Relaxed structures: P-4m2 CdZnTe2(100) [zincblende (110)] on P42/mnm MgF2(110)

2 cells of CdZnTe2(100) on 3 of MgF2(110), with [001] along [1-10]; the film is strained by +2.5% and +1.7% in the plane and −1.4% along its normal. The learned potential PET-MAD placed the film on the substrate, for up to three pairs of terminations. DFT then relaxed up to 6 Å on each side of the interface, with the rest of the substrate held and the rest of the film rigid, and the same atoms of each slab alone.

The strained slab of P-4m2 CdZnTe2(100) [zincblende (110)] alone (10 Cd, 20 Te and 10 Zn atoms), relaxed in r2SCAN+rVV10:
40
Lattice="0 6.4861 0 -9.08 0 0 0 0 33.6" pbc="T T F"
Te -4.549 0.267 6.824
Te -0.007 0.266 6.824
Cd -6.818 1.676 7.532
Cd -2.277 1.674 7.534
Te -6.817 3.946 9.122
Te -2.276 3.945 9.123
Zn -4.546 5.405 9.068
Zn -0.007 5.405 9.068
Te -4.544 0.432 11.286
Te -0.004 0.432 11.286
Cd -6.811 2.148 11.328
Cd -2.27 2.147 11.328
Te -6.816 3.961 13.478
Te -2.276 3.961 13.478
Zn -4.546 5.415 13.478
Zn -0.006 5.415 13.478
Te -4.547 0.449 15.663
Te -0.007 0.449 15.663
Cd -6.817 2.163 15.662
Cd -2.277 2.163 15.662
Te -6.816 3.961 17.847
Te -2.276 3.961 17.847
Zn -4.546 5.415 17.848
Zn -0.006 5.415 17.848
Te -4.547 0.449 20.032
Te -0.007 0.449 20.032
Cd -6.817 2.163 20.032
Cd -2.277 2.163 20.032
Te -6.816 3.961 22.217
Te -2.276 3.961 22.217
Zn -4.546 5.415 22.217
Zn -0.006 5.415 22.217
Te -4.547 0.505 24.352
Te -0.007 0.505 24.352
Cd -6.815 2.222 24.486
Cd -2.275 2.222 24.486
Zn -4.548 4.977 26.017
Zn -0.008 4.977 26.017
Te -6.817 3.869 26.776
Te -2.277 3.869 26.776

The interface (10 Cd, 72 F, 36 Mg, 20 Te and 10 Zn atoms), relaxed in r2SCAN+rVV10:
148
Lattice="0 6.4861 0 -9.08 0 0 0 0 53.76" pbc="T T F"
F -6.056 0.006 6.752
F -3.029 0.006 6.752
F -0.003 0.006 6.752
Mg -7.568 0.001 7.903
Mg -4.542 0.001 7.903
Mg -1.515 0.001 7.903
F -7.565 4.469 7.939
F -4.538 4.469 7.939
F -1.511 4.469 7.939
F -7.565 2.018 7.95
F -4.538 2.018 7.95
F -1.512 2.018 7.95
Mg -9.078 3.244 8.157
Mg -6.052 3.244 8.157
Mg -3.025 3.244 8.157
F -6.055 6.482 9.309
F -3.029 6.482 9.309
F -0.002 6.482 9.309
F -6.053 3.248 10.065
F -3.027 3.248 10.065
F 0 3.248 10.065
Mg -6.053 0 11.281
Mg -3.026 0 11.281
Mg 0 0 11.281
F -7.566 1.288 11.314
F -4.54 1.288 11.314
F -1.513 1.288 11.314
F -7.566 5.201 11.319
F -4.539 5.201 11.319
F -1.513 5.201 11.319
Mg -7.567 3.245 11.362
Mg -4.54 3.245 11.362
Mg -1.513 3.245 11.362
F -6.053 3.243 12.612
F -3.027 3.243 12.612
F 0 3.243 12.612
F -6.053 0 13.296
F -3.027 0 13.296
F 0 0 13.296
Mg -7.567 0 14.576
Mg -4.54 0 14.576
Mg -1.513 0 14.576
F -7.567 1.963 14.576
F -4.54 1.963 14.576
F -1.513 1.963 14.576
Mg -6.053 3.243 14.576
Mg -3.027 3.243 14.576
Mg 0 3.243 14.576
F -7.567 4.523 14.576
F -4.54 4.523 14.576
F -1.513 4.523 14.576
F -6.053 0 15.855
F -3.027 0 15.855
F 0 0 15.855
F -6.053 3.243 16.539
F -3.027 3.243 16.539
F 0 3.243 16.539
Mg -6.053 0 17.819
Mg -3.027 0 17.819
Mg 0 0 17.819
F -7.567 1.28 17.819
F -4.54 1.28 17.819
F -1.513 1.28 17.819
Mg -7.567 3.243 17.819
Mg -4.54 3.243 17.819
Mg -1.513 3.243 17.819
F -7.567 5.206 17.819
F -4.54 5.206 17.819
F -1.513 5.206 17.819
F -6.053 3.243 19.098
F -3.027 3.243 19.098
F 0 3.243 19.098
F -6.053 0 19.782
F -3.027 0 19.782
F 0 0 19.782
Mg -4.539 6.48 21.04
F -7.563 1.957 21.097
F -4.539 1.959 21.101
F -1.516 1.957 21.097
Mg -6.051 3.247 21.102
Mg -3.028 3.246 21.102
Mg 0.001 3.243 21.075
F -7.565 4.521 21.054
F -4.539 4.519 21.057
F -1.513 4.521 21.054
Mg -7.573 6.479 21.06
Mg -1.507 6.479 21.062
F -6.052 6.443 22.321
F -3.026 6.445 22.325
F 0.001 6.452 22.375
F -9.078 3.309 23.034
F -6.047 3.316 23.096
F -3.028 3.314 23.095
Mg -6.03 0.026 24.245
F -4.54 1.302 24.16
Mg -3.047 0.027 24.255
F -7.529 1.294 24.27
F -1.546 1.294 24.279
Mg -9.077 0.024 24.355
Mg -7.584 3.286 24.384
Mg -1.491 3.288 24.383
F -4.54 5.219 24.368
F -7.514 5.271 24.439
F -1.56 5.272 24.441
Mg -4.536 3.248 24.454
F -9.078 3.332 25.575
F -6.108 3.113 25.704
F -2.961 3.119 25.704
Te -4.506 0.443 27.219
Te -9.052 0.672 27.208
Zn -6.685 1.958 27.455
Zn -2.338 1.964 27.457
Cd -9.042 5.319 29.306
Te -6.777 3.625 29.466
Te -2.23 3.628 29.468
Cd -4.503 5.283 29.488
Te -9.039 0.58 31.576
Te -4.5 0.636 31.621
Zn -6.795 2.053 31.624
Zn -2.204 2.053 31.624
Te -6.766 3.596 33.791
Te -2.226 3.596 33.791
Cd -9.036 5.309 33.791
Cd -4.496 5.309 33.791
Te -9.035 0.622 35.975
Te -4.495 0.622 35.975
Zn -6.764 2.075 35.976
Zn -2.224 2.075 35.976
Te -6.766 3.596 38.16
Te -2.226 3.596 38.16
Cd -9.036 5.309 38.16
Cd -4.496 5.309 38.16
Te -9.035 0.622 40.345
Te -4.495 0.622 40.345
Zn -6.764 2.075 40.345
Zn -2.224 2.075 40.345
Te -6.766 3.596 42.53
Te -2.226 3.596 42.53
Cd -9.036 5.309 42.53
Cd -4.496 5.309 42.53
Te -9.038 0.629 44.719
Te -4.498 0.629 44.719
Zn -6.767 2.091 44.752
Zn -2.227 2.091 44.752
Cd -9.039 4.839 46.307
Cd -4.498 4.839 46.307
Te -6.769 3.421 47.006
Te -2.229 3.421 47.006

The strained slab of P-4m2 CdZnTe2(100) [zincblende (110)] alone (10 Cd, 20 Te and 10 Zn atoms), relaxed in r2SCAN+rVV10:
40
Lattice="0 6.4861 0 -9.08 0 0 0 0 33.6" pbc="T T F"
Te -9.023 0.526 6.819
Te -4.481 0.527 6.821
Zn -6.753 1.624 7.589
Zn -2.212 1.626 7.589
Cd -9.019 5.337 9.089
Cd -4.478 5.337 9.089
Te -6.75 3.628 9.263
Te -2.211 3.628 9.264
Te -9.021 0.607 11.356
Te -4.479 0.607 11.355
Zn -6.749 2.062 11.422
Zn -2.209 2.062 11.422
Te -6.75 3.612 13.565
Te -2.21 3.612 13.565
Cd -9.02 5.325 13.565
Cd -4.48 5.325 13.565
Te -9.019 0.638 15.75
Te -4.479 0.638 15.75
Zn -6.748 2.092 15.75
Zn -2.208 2.092 15.75
Te -6.75 3.612 17.935
Te -2.21 3.612 17.935
Cd -9.02 5.325 17.934
Cd -4.48 5.325 17.934
Te -9.019 0.638 20.119
Te -4.479 0.638 20.119
Zn -6.748 2.092 20.119
Zn -2.208 2.092 20.119
Te -6.75 3.612 22.304
Te -2.21 3.612 22.304
Cd -9.02 5.325 22.304
Cd -4.48 5.325 22.304
Te -9.022 0.645 24.494
Te -4.482 0.645 24.494
Zn -6.751 2.107 24.526
Zn -2.211 2.107 24.526
Cd -9.023 4.855 26.081
Cd -4.483 4.855 26.081
Te -6.753 3.438 26.781
Te -2.213 3.438 26.781
